Relaxed structures: C2/m Nb2Se(100) on F-43m VFeSb(110)

3 cells of Nb2Se(100) on 4 of VFeSb(110), with [010] along [1-1-1]; the film is strained by +0.6% and −3.3% in the plane and +0.9% along its normal. The learned potential PET-MAD placed the film on the substrate, for up to three pairs of terminations. DFT then relaxed up to 6 Å on each side of the interface, with the rest of the substrate held and the rest of the film rigid, and the same atoms of each slab alone.

The interface (44 Fe, 48 Nb, 44 Sb, 24 Se and 44 V atoms), relaxed in r2SCAN+rVV10:
204
Lattice="8.1151 5.7383 0 -8.1151 5.7383 0 0 0 48" pbc="T T F"
Sb -0.001 2.68 6.634
Sb -4.058 8.418 6.634
Sb -0.001 8.418 6.634
Sb 4.057 8.418 6.634
Fe -2.029 4.205 7.06
Fe 2.029 4.205 7.06
V -4.059 5.588 7.058
V -0.002 5.588 7.058
V 4.056 5.588 7.058
Fe -2.029 9.943 7.06
Fe 2.029 9.943 7.06
V -0.002 11.326 7.058
Fe -0.002 1.352 8.839
V -2.029 2.849 8.759
V 2.029 2.849 8.759
Fe -4.059 7.09 8.839
Fe -0.002 7.09 8.839
Fe 4.056 7.09 8.839
V -2.029 8.587 8.759
V 2.029 8.587 8.759
Sb -6.088 5.712 8.971
Sb -2.03 5.712 8.971
Sb 2.027 5.712 8.971
Sb 6.085 5.712 8.971
Sb -0.002 2.826 10.859
Sb -4.059 8.564 10.859
Sb -0.002 8.564 10.859
Sb 4.056 8.564 10.859
Fe -2.031 4.268 10.973
Fe 2.026 4.268 10.973
V -4.057 5.696 10.955
V 0.001 5.696 10.955
V 4.058 5.696 10.955
Fe -2.031 10.006 10.973
Fe 2.026 10.006 10.973
V 0.001 11.435 10.955
Fe 0 1.435 12.935
V -2.029 2.869 12.935
V 2.029 2.869 12.935
Sb -6.086 5.738 12.935
Sb -2.029 5.738 12.935
Sb 2.029 5.738 12.935
Sb 6.086 5.738 12.935
Fe -4.058 7.173 12.935
Fe 0 7.173 12.935
Fe 4.058 7.173 12.935
V -2.029 8.607 12.935
V 2.029 8.607 12.935
V 0 0 14.964
Sb -4.058 2.869 14.964
Sb 0 2.869 14.964
Sb 4.058 2.869 14.964
Fe -6.086 4.304 14.964
Fe -2.029 4.304 14.964
Fe 2.029 4.304 14.964
Fe 6.086 4.304 14.964
V -4.058 5.738 14.964
V 0 5.738 14.964
V 4.058 5.738 14.964
Sb 0 8.607 14.964
Fe 0 1.435 16.993
V -2.029 2.869 16.993
V 2.029 2.869 16.993
Sb -6.086 5.738 16.993
Sb -2.029 5.738 16.993
Sb 2.029 5.738 16.993
Sb 6.086 5.738 16.993
Fe -4.058 7.173 16.993
Fe 0 7.173 16.993
Fe 4.058 7.173 16.993
V -2.029 8.607 16.993
V 2.029 8.607 16.993
V 0 0 19.022
Sb -4.058 2.869 19.022
Sb 0 2.869 19.022
Sb 4.058 2.869 19.022
Fe -6.086 4.304 19.022
Fe -2.029 4.304 19.022
Fe 2.029 4.304 19.022
Fe 6.086 4.304 19.022
V -4.058 5.738 19.022
V 0 5.738 19.022
V 4.058 5.738 19.022
Sb 0 8.607 19.022
Fe 0 1.435 21.051
V -2.029 2.869 21.051
V 2.029 2.869 21.051
Sb -6.086 5.738 21.051
Sb -2.029 5.738 21.051
Sb 2.029 5.738 21.051
Sb 6.086 5.738 21.051
Fe -4.058 7.173 21.051
Fe 0 7.173 21.051
Fe 4.058 7.173 21.051
V -2.029 8.607 21.051
V 2.029 8.607 21.051
Sb 4.083 2.905 23.039
Sb -4.085 2.891 23.059
Sb 0.007 2.886 23.074
Fe -2.036 4.313 23.122
Fe 2.038 4.323 23.106
Fe 6.102 4.321 23.071
V -8.102 5.744 23.063
V -0.02 5.748 23.104
V -4.043 5.763 23.081
V 4.044 5.756 23.087
Sb -0.01 8.607 23.072
Fe 2.006 10.049 23.084
Fe -4.056 7.203 25.024
Fe 0.025 1.436 25.084
V -2.113 2.87 25.078
V 2.146 2.875 25.084
Sb -6.056 5.768 25.09
Sb 1.962 5.765 25.143
Sb 6.121 5.773 25.067
Fe -0.034 7.231 25.139
Fe 4.044 7.16 25.062
V -2.011 8.644 25.123
V 1.975 8.65 25.114
Sb -2.048 5.748 25.184
Sb 0.005 3.074 26.822
V 4.077 5.577 26.946
Fe -6.096 4.358 27.11
Fe 6.078 4.42 27.113
V 0.056 11.415 27.085
V -4.106 5.577 27.22
Sb -3.954 8.417 27.165
Sb 3.959 8.467 27.151
Sb -0.024 8.606 27.244
Fe -2.137 4.334 27.289
Fe 2.114 4.38 27.252
V -0.056 5.836 27.288
Se -0.082 1.439 29.242
Se 5.256 5.451 29.242
Nb 2.687 6.253 29.259
Nb -2.585 2.396 29.446
Nb -0.069 4.268 29.36
Se 2.438 3.692 29.473
Nb 2.537 9.245 29.505
Nb -2.675 5.359 29.672
Nb -0.013 7.212 29.764
Se -5.168 5.963 30.185
Se -2.478 7.885 30.288
Se 0.18 9.784 30.34
Nb 1.494 2.132 31.287
Nb 4.215 4.109 31.305
Nb 6.893 5.995 31.321
Nb -1.22 3.152 31.72
Nb 1.506 5.079 31.737
Nb 4.192 6.985 31.672
Nb -3.874 4.065 31.946
Nb -1.16 5.973 31.986
Nb 1.555 7.891 31.962
Nb -6.566 5.031 32.328
Nb -3.894 6.949 32.311
Nb -1.183 8.859 32.362
Se 0.111 1.257 33.345
Se 2.808 3.17 33.342
Se 5.504 5.089 33.359
Nb -2.363 1.871 34.152
Nb 0.342 3.784 34.152
Nb -2.349 4.802 34.17
Nb 3.047 5.697 34.152
Nb 0.356 6.715 34.17
Nb 3.061 8.627 34.17
Se -4.877 5.501 34.327
Se -2.172 7.413 34.327
Se 0.533 9.326 34.327
Se 1.342 2.377 36.394
Se 4.047 4.29 36.394
Se 6.752 6.202 36.394
Nb -1.184 3.074 36.558
Nb -3.876 4.093 36.58
Nb 1.522 4.987 36.558
Nb -1.171 6.006 36.58
Nb 4.226 6.9 36.558
Nb 1.534 7.918 36.58
Se -6.359 4.708 37.371
Se -3.654 6.62 37.371
Se -0.949 8.533 37.371
Nb 0.367 0.901 38.415
Nb 3.072 2.814 38.415
Nb 5.777 4.726 38.415
Nb -2.363 1.898 38.713
Nb 0.342 3.811 38.713
Nb 3.047 5.724 38.713
Nb -2.349 4.777 39.005
Nb 0.356 6.69 39.005
Nb 3.061 8.603 39.005
Nb -5.064 5.737 39.412
Nb -2.359 7.65 39.412
Nb 0.346 9.562 39.412
Se 1.67 1.934 40.534
Se 4.375 3.846 40.534
Se 7.08 5.759 40.534
Nb -0.852 2.633 40.903
Nb 1.853 4.546 40.903
Nb 4.558 6.459 40.903
Nb -3.468 3.479 41.232
Nb -0.763 5.392 41.232
Nb 1.942 7.304 41.232
Se -3.303 6.111 41.407
Se -0.598 8.024 41.407
Se 2.107 9.937 41.407

The strained slab of C2/m Nb2Se(100) alone (48 Nb and 24 Se atoms), relaxed in r2SCAN+rVV10:
72
Lattice="8.1151 5.7383 0 -8.1151 5.7383 0 0 0 25.6" pbc="T T F"
Se -0.233 1.749 6.757
Se 2.472 3.662 6.757
Se 5.177 5.574 6.757
Nb -2.764 2.461 6.938
Nb -0.059 4.374 6.938
Nb 2.646 6.287 6.938
Nb -2.663 5.206 7.234
Nb 0.042 7.119 7.234
Nb 2.747 9.032 7.234
Se -5.199 5.927 7.626
Se -2.494 7.84 7.626
Se 0.211 9.752 7.626
Nb 1.534 2.118 8.765
Nb 4.239 4.031 8.765
Nb 6.944 5.943 8.765
Nb -1.2 3.119 9.146
Nb 1.505 5.032 9.146
Nb 4.21 6.944 9.146
Nb -3.872 4.051 9.415
Nb -1.167 5.964 9.415
Nb 1.538 7.877 9.415
Nb -6.617 5.06 9.719
Nb -3.912 6.973 9.719
Nb -1.208 8.886 9.719
Se 0.103 1.26 10.79
Se 2.808 3.173 10.79
Se 5.513 5.086 10.791
Nb -2.38 1.881 11.59
Nb 0.325 3.794 11.59
Nb -2.365 4.812 11.608
Nb 3.03 5.707 11.59
Nb 0.34 6.725 11.608
Nb 3.045 8.638 11.608
Se -4.894 5.511 11.764
Se -2.189 7.424 11.764
Se 0.516 9.336 11.764
Se 1.325 2.387 13.832
Se 4.03 4.3 13.832
Se 6.735 6.213 13.832
Nb -1.2 3.084 13.995
Nb -3.893 4.103 14.017
Nb 1.505 4.997 13.995
Nb -1.188 6.016 14.017
Nb 4.21 6.91 13.995
Nb 1.517 7.928 14.017
Se -6.375 4.718 14.809
Se -3.67 6.631 14.809
Se -0.965 8.543 14.809
Nb 0.35 0.911 15.852
Nb 3.055 2.824 15.852
Nb 5.76 4.737 15.852
Nb -2.38 1.909 16.15
Nb 0.325 3.821 16.15
Nb 3.03 5.734 16.15
Nb -2.366 4.787 16.442
Nb 0.339 6.7 16.442
Nb 3.044 8.613 16.442
Nb -5.08 5.747 16.849
Nb -2.376 7.66 16.849
Nb 0.33 9.573 16.849
Se 1.653 1.944 17.971
Se 4.358 3.857 17.971
Se 7.063 5.769 17.971
Nb -0.869 2.644 18.34
Nb 1.836 4.556 18.34
Nb 4.541 6.469 18.34
Nb -3.485 3.489 18.669
Nb -0.78 5.402 18.669
Nb 1.925 7.315 18.669
Se -3.32 6.121 18.844
Se -0.614 8.034 18.844
Se 2.091 9.947 18.844
